Relaxed structures from a DFT study of MoOF4 adsorbed on Mo(110) precovered with 8.0 O per nm²

They can include metastable forms and reference structures, such as a clean host or a free molecule. Learned potentials proposed many of the starting structures, and made any amorphous part.

A slab (F4Mo65O10), relaxed in rev-vdW-DF2 with the first 32 atoms held:
79
Lattice="10.9074 0 0 -3.6358 10.2836 0 0 0 25" pbc="T T F"
Mo 0 0 6
Mo 2.727 0 6
Mo 5.454 0 6
Mo 8.181 0 6
Mo -0.909 2.571 6
Mo 1.818 2.571 6
Mo 4.545 2.571 6
Mo 7.272 2.571 6
Mo -1.818 5.142 6
Mo 0.909 5.142 6
Mo 3.636 5.142 6
Mo 6.363 5.142 6
Mo -2.727 7.713 6
Mo 0 7.713 6
Mo 2.727 7.713 6
Mo 5.454 7.713 6
Mo 0.909 1.285 8.226
Mo 3.636 1.285 8.226
Mo 6.363 1.285 8.226
Mo 9.089 1.285 8.226
Mo 0 3.856 8.226
Mo 2.727 3.856 8.226
Mo 5.454 3.856 8.226
Mo 8.181 3.856 8.226
Mo -0.909 6.427 8.226
Mo 1.818 6.427 8.226
Mo 4.545 6.427 8.226
Mo 7.272 6.427 8.226
Mo -1.818 8.998 8.226
Mo 0.909 8.998 8.226
Mo 3.636 8.998 8.226
Mo 6.363 8.998 8.226
Mo 2.744 0.002 10.445
Mo -1.802 5.139 10.439
Mo 0.921 5.137 10.428
Mo 6.349 5.113 10.412
Mo 0 7.704 10.443
Mo -0.88 2.575 10.496
Mo 1.816 2.576 10.464
Mo 4.543 2.559 10.489
Mo 7.294 2.556 10.481
Mo 3.617 5.143 10.454
Mo -2.714 7.704 10.466
Mo 2.745 7.687 10.487
Mo 5.494 7.668 10.485
Mo -3.601 10.259 10.49
Mo 1.844 10.255 10.493
Mo 4.586 10.256 10.492
Mo 5.428 3.803 12.635
Mo 7.286 6.282 12.612
Mo -0.82 6.408 12.615
Mo 1.073 1.246 12.719
Mo 6.47 1.217 12.733
Mo 9.185 1.184 12.717
Mo 3.692 1.321 12.667
Mo 8.141 3.778 12.674
Mo -0.057 3.857 12.68
Mo 2.666 3.899 12.734
Mo 4.634 6.296 12.733
Mo 1.835 6.493 12.669
Mo -1.646 8.982 12.715
Mo 3.822 8.972 12.737
Mo 0.97 9.079 12.662
Mo 6.578 8.951 12.826
O 2.32 8.11 13.822
O 7.78 0.284 13.927
O 10.567 0.304 13.903
O 4.97 0.37 13.881
O 1.279 2.914 13.872
O 4.036 2.934 13.859
O 6.728 2.9 13.858
O 9.488 2.906 13.85
O 3.156 5.557 13.884
O 6.058 7.305 13.978
F 7.682 5.491 14.634
Mo 8.128 7.485 14.728
F -0.981 6.565 14.774
F -1.532 9.116 14.819
F 7.198 8.501 16.003

A slab (F4Mo65O10), relaxed in rev-vdW-DF2 with the first 32 atoms held:
79
Lattice="10.9074 0 0 -3.6358 10.2836 0 0 0 25" pbc="T T F"
Mo 0 0 6
Mo 2.727 0 6
Mo 5.454 0 6
Mo 8.181 0 6
Mo -0.909 2.571 6
Mo 1.818 2.571 6
Mo 4.545 2.571 6
Mo 7.272 2.571 6
Mo -1.818 5.142 6
Mo 0.909 5.142 6
Mo 3.636 5.142 6
Mo 6.363 5.142 6
Mo -2.727 7.713 6
Mo 0 7.713 6
Mo 2.727 7.713 6
Mo 5.454 7.713 6
Mo 0.909 1.285 8.226
Mo 3.636 1.285 8.226
Mo 6.363 1.285 8.226
Mo 9.089 1.285 8.226
Mo 0 3.856 8.226
Mo 2.727 3.856 8.226
Mo 5.454 3.856 8.226
Mo 8.181 3.856 8.226
Mo -0.909 6.427 8.226
Mo 1.818 6.427 8.226
Mo 4.545 6.427 8.226
Mo 7.272 6.427 8.226
Mo -1.818 8.998 8.226
Mo 0.909 8.998 8.226
Mo 3.636 8.998 8.226
Mo 6.363 8.998 8.226
Mo 6.363 5.104 10.427
Mo -0.888 10.273 10.445
Mo 4.572 2.541 10.492
Mo 7.314 2.542 10.486
Mo -0.873 2.585 10.459
Mo 1.833 2.567 10.467
Mo -1.819 5.15 10.474
Mo 0.912 5.145 10.468
Mo 3.631 5.132 10.468
Mo -0.007 7.711 10.452
Mo 2.738 7.683 10.454
Mo 5.473 7.702 10.459
Mo 8.164 7.722 10.47
Mo 1.859 10.245 10.504
Mo -3.598 10.256 10.478
Mo 4.604 10.251 10.456
Mo 1.105 1.309 12.65
Mo 5.517 3.718 12.648
Mo 4.531 6.282 12.647
Mo 7.167 6.354 12.594
Mo 6.68 1.157 12.733
Mo 3.783 1.261 12.653
Mo 9.368 1.379 12.662
Mo 2.791 3.827 12.727
Mo 0.068 3.862 12.729
Mo -0.955 6.434 12.689
Mo 1.75 6.389 12.748
Mo 3.678 8.73 12.676
Mo -1.761 9.026 12.717
Mo 0.935 9.006 12.677
Mo 6.295 9.129 12.748
Mo 8.195 3.856 12.757
O 4.568 10.279 13.716
O 5.099 0.328 13.819
O 1.392 2.849 13.895
O 4.137 2.863 13.865
O 6.819 2.851 13.89
O 9.56 2.922 13.925
O 0.336 5.532 13.928
O 3.184 5.47 13.897
O 2.234 8.044 13.89
O 8.516 5.606 13.97
F 6.309 6.471 14.641
Mo 8.108 7.504 14.725
F -1.632 9.197 14.821
F 6.699 8.908 14.87
F -1.561 6.955 16.023

A slab (F4Mo65O10), relaxed in rev-vdW-DF2 with the first 32 atoms held:
79
Lattice="10.9074 0 0 -3.6358 10.2836 0 0 0 25" pbc="T T F"
Mo 0 0 6
Mo 2.727 0 6
Mo 5.454 0 6
Mo 8.181 0 6
Mo -0.909 2.571 6
Mo 1.818 2.571 6
Mo 4.545 2.571 6
Mo 7.272 2.571 6
Mo -1.818 5.142 6
Mo 0.909 5.142 6
Mo 3.636 5.142 6
Mo 6.363 5.142 6
Mo -2.727 7.713 6
Mo 0 7.713 6
Mo 2.727 7.713 6
Mo 5.454 7.713 6
Mo 0.909 1.285 8.226
Mo 3.636 1.285 8.226
Mo 6.363 1.285 8.226
Mo 9.089 1.285 8.226
Mo 0 3.856 8.226
Mo 2.727 3.856 8.226
Mo 5.454 3.856 8.226
Mo 8.181 3.856 8.226
Mo -0.909 6.427 8.226
Mo 1.818 6.427 8.226
Mo 4.545 6.427 8.226
Mo 7.272 6.427 8.226
Mo -1.818 8.998 8.226
Mo 0.909 8.998 8.226
Mo 3.636 8.998 8.226
Mo 6.363 8.998 8.226
Mo 6.326 5.12 10.431
Mo -2.725 7.711 10.448
Mo 0.004 -0.001 10.481
Mo 2.728 0.024 10.466
Mo 7.301 2.549 10.465
Mo -0.897 2.571 10.484
Mo 1.787 2.596 10.464
Mo 4.535 2.563 10.463
Mo -1.797 5.123 10.46
Mo 0.922 5.138 10.457
Mo 3.597 5.166 10.46
Mo 0.016 7.702 10.464
Mo 2.736 7.708 10.479
Mo 5.467 7.704 10.47
Mo 1.853 10.248 10.478
Mo 4.564 10.273 10.49
Mo 3.646 1.304 12.573
Mo 5.443 3.84 12.554
Mo 7.265 6.333 12.604
Mo -0.923 6.474 12.595
Mo 9.138 1.217 12.704
Mo 0.969 1.268 12.738
Mo 6.342 1.301 12.746
Mo 8.149 3.84 12.679
Mo 2.728 3.881 12.711
Mo 4.557 6.403 12.728
Mo -1.722 8.982 12.693
Mo 3.767 9 12.707
Mo 0.922 9.054 12.671
Mo -0.058 3.885 12.756
Mo 1.819 6.5 12.761
Mo 6.505 8.969 12.798
O 6.707 2.97 13.839
O 7.706 0.326 13.893
O 10.511 0.319 13.911
O 4.884 0.379 13.859
O 2.352 2.196 13.858
O 9.507 2.937 13.865
O 4.198 4.768 13.863
O 1.309 4.889 13.854
O 2.28 8.094 13.853
O 6.046 7.334 13.98
F 7.629 5.501 14.632
Mo 8.117 7.486 14.723
F -1.01 6.572 14.798
F -1.566 9.143 14.789
F 7.202 8.504 16.01

A slab (F4Mo65O10), relaxed in rev-vdW-DF2 with the first 32 atoms held:
79
Lattice="10.9074 0 0 -3.6358 10.2836 0 0 0 25" pbc="T T F"
Mo 0 0 6
Mo 2.727 0 6
Mo 5.454 0 6
Mo 8.181 0 6
Mo -0.909 2.571 6
Mo 1.818 2.571 6
Mo 4.545 2.571 6
Mo 7.272 2.571 6
Mo -1.818 5.142 6
Mo 0.909 5.142 6
Mo 3.636 5.142 6
Mo 6.363 5.142 6
Mo -2.727 7.713 6
Mo 0 7.713 6
Mo 2.727 7.713 6
Mo 5.454 7.713 6
Mo 0.909 1.285 8.226
Mo 3.636 1.285 8.226
Mo 6.363 1.285 8.226
Mo 9.089 1.285 8.226
Mo 0 3.856 8.226
Mo 2.727 3.856 8.226
Mo 5.454 3.856 8.226
Mo 8.181 3.856 8.226
Mo -0.909 6.427 8.226
Mo 1.818 6.427 8.226
Mo 4.545 6.427 8.226
Mo 7.272 6.427 8.226
Mo -1.818 8.998 8.226
Mo 0.909 8.998 8.226
Mo 3.636 8.998 8.226
Mo 6.363 8.998 8.226
Mo 8.168 7.674 10.416
Mo 1.816 10.27 10.446
Mo 8.185 0.003 10.481
Mo 10.887 0.027 10.453
Mo 7.308 2.534 10.475
Mo -0.892 2.559 10.49
Mo 1.812 2.577 10.477
Mo 4.546 2.59 10.476
Mo -1.79 5.11 10.454
Mo 0.919 5.137 10.472
Mo 6.366 5.135 10.463
Mo 3.626 5.178 10.451
Mo 0.022 7.698 10.485
Mo 2.718 7.727 10.484
Mo 5.433 7.751 10.477
Mo -0.91 10.282 10.465
Mo -1.895 8.995 12.544
Mo 3.708 1.283 12.639
Mo 5.474 3.862 12.569
Mo 7.277 6.408 12.577
Mo 6.34 1.328 12.659
Mo 0.077 3.833 12.71
Mo 2.8 3.911 12.73
Mo 8.213 3.864 12.728
Mo -0.924 6.383 12.697
Mo 1.831 6.445 12.734
Mo 4.564 6.41 12.72
Mo 6.404 8.941 12.682
Mo 3.532 9.053 12.694
Mo 0.949 1.212 12.801
Mo 9.189 1.24 12.799
Mo 0.873 9.109 12.793
O 1.527 2.909 13.846
O 6.75 2.88 13.835
O 6.019 7.322 13.84
O 5.013 9.94 13.848
O 9.569 2.871 13.889
O 4.201 4.739 13.888
O 0.453 5.501 13.874
O 8.515 5.536 13.875
O 3.174 7.401 13.866
O -0.667 8.098 13.892
F 3.696 1.396 14.795
Mo -0.894 9.927 14.802
F 1.019 0.691 14.944
F 1.068 9.361 14.994
F -1.749 8.88 16.106

A slab (F4Mo65O10), relaxed in rev-vdW-DF2 with the first 32 atoms held:
79
Lattice="10.9074 0 0 -3.6358 10.2836 0 0 0 25" pbc="T T F"
Mo 0 0 6
Mo 2.727 0 6
Mo 5.454 0 6
Mo 8.181 0 6
Mo -0.909 2.571 6
Mo 1.818 2.571 6
Mo 4.545 2.571 6
Mo 7.272 2.571 6
Mo -1.818 5.142 6
Mo 0.909 5.142 6
Mo 3.636 5.142 6
Mo 6.363 5.142 6
Mo -2.727 7.713 6
Mo 0 7.713 6
Mo 2.727 7.713 6
Mo 5.454 7.713 6
Mo 0.909 1.285 8.226
Mo 3.636 1.285 8.226
Mo 6.363 1.285 8.226
Mo 9.089 1.285 8.226
Mo 0 3.856 8.226
Mo 2.727 3.856 8.226
Mo 5.454 3.856 8.226
Mo 8.181 3.856 8.226
Mo -0.909 6.427 8.226
Mo 1.818 6.427 8.226
Mo 4.545 6.427 8.226
Mo 7.272 6.427 8.226
Mo -1.818 8.998 8.226
Mo 0.909 8.998 8.226
Mo 3.636 8.998 8.226
Mo 6.363 8.998 8.226
Mo 0.009 0.002 10.427
Mo 2.699 0.009 10.394
Mo 6.334 5.142 10.446
Mo -0.011 7.736 10.439
Mo 1.808 10.276 10.428
Mo 4.554 10.275 10.436
Mo 1.818 2.553 10.475
Mo 4.525 2.563 10.506
Mo 7.246 2.569 10.492
Mo 9.99 2.576 10.511
Mo 0.918 5.144 10.463
Mo 3.63 5.121 10.501
Mo -1.825 5.164 10.494
Mo 2.742 7.701 10.513
Mo 5.462 7.722 10.486
Mo 8.172 7.725 10.477
Mo -1.837 9.01 12.647
Mo 0.796 9.066 12.56
Mo 0.998 1.245 12.674
Mo 3.723 1.287 12.657
Mo 6.476 1.277 12.667
Mo 9.208 1.264 12.702
Mo 0.01 3.891 12.677
Mo 8.023 3.955 12.693
Mo -0.9 6.395 12.695
Mo 4.599 6.388 12.682
Mo 7.226 6.417 12.662
Mo 1.694 6.52 12.704
Mo 3.543 9.069 12.695
Mo 6.248 9.076 12.682
Mo 2.594 3.932 12.814
Mo 5.508 3.939 12.818
O -0.328 2.246 13.835
O 2.369 2.245 13.846
O 5.092 2.193 13.841
O 7.848 2.24 13.848
O -1.367 4.785 13.849
O -2.432 7.452 13.809
O 4.946 8.092 13.841
O 2.096 8.19 13.823
O 3.086 5.56 13.85
O 5.518 4.574 14.869
F 3.354 3.812 16.546
Mo 5.09 4.488 16.541
F 4.316 6.132 16.934
F 5.597 2.813 17.164
F 6.595 5.136 17.423

A slab (Mo64O9), relaxed in rev-vdW-DF2 with the first 32 atoms held:
73
Lattice="10.9074 0 0 -3.6358 10.2836 0 0 0 25" pbc="T T F"
Mo 0 0 6
Mo 2.727 0 6
Mo 5.454 0 6
Mo 8.181 0 6
Mo -0.909 2.571 6
Mo 1.818 2.571 6
Mo 4.545 2.571 6
Mo 7.272 2.571 6
Mo -1.818 5.142 6
Mo 0.909 5.142 6
Mo 3.636 5.142 6
Mo 6.363 5.142 6
Mo -2.727 7.713 6
Mo 0 7.713 6
Mo 2.727 7.713 6
Mo 5.454 7.713 6
Mo 0.909 1.285 8.226
Mo 3.636 1.285 8.226
Mo 6.363 1.285 8.226
Mo 9.089 1.285 8.226
Mo 0 3.856 8.226
Mo 2.727 3.856 8.226
Mo 5.454 3.856 8.226
Mo 8.181 3.856 8.226
Mo -0.909 6.427 8.226
Mo 1.818 6.427 8.226
Mo 4.545 6.427 8.226
Mo 7.272 6.427 8.226
Mo -1.818 8.998 8.226
Mo 0.909 8.998 8.226
Mo 3.636 8.998 8.226
Mo 6.363 8.998 8.226
Mo -1.791 5.142 10.432
Mo 0.934 5.132 10.432
Mo 6.379 5.143 10.447
Mo 0.011 7.681 10.425
Mo 5.458 7.699 10.437
Mo -0.874 2.571 10.493
Mo 1.818 2.581 10.466
Mo 4.554 2.569 10.489
Mo 7.309 2.561 10.501
Mo 3.636 5.148 10.47
Mo 2.732 7.692 10.489
Mo 8.178 7.711 10.459
Mo -3.62 10.276 10.482
Mo -0.915 10.271 10.457
Mo 1.831 10.259 10.504
Mo 4.568 10.256 10.492
Mo -0.899 6.417 12.547
Mo 7.284 6.357 12.569
Mo -1.7 8.935 12.6
Mo 6.476 1.226 12.741
Mo 9.145 1.176 12.735
Mo 3.674 1.328 12.663
Mo 5.442 3.776 12.67
Mo 8.122 3.832 12.688
Mo -0.057 3.855 12.682
Mo 2.671 3.915 12.74
Mo 4.64 6.346 12.663
Mo 1.772 6.485 12.7
Mo 3.808 8.908 12.729
Mo 6.464 8.91 12.671
Mo 0.931 9.071 12.678
Mo 1.094 1.265 12.795
O 9.485 2.851 13.835
O 3.197 5.585 13.842
O 2.29 8.097 13.836
O -3.086 9.889 13.828
O 7.798 0.252 13.924
O 4.967 0.392 13.873
O 1.269 2.905 13.897
O 4.024 2.942 13.879
O 6.758 2.918 13.902
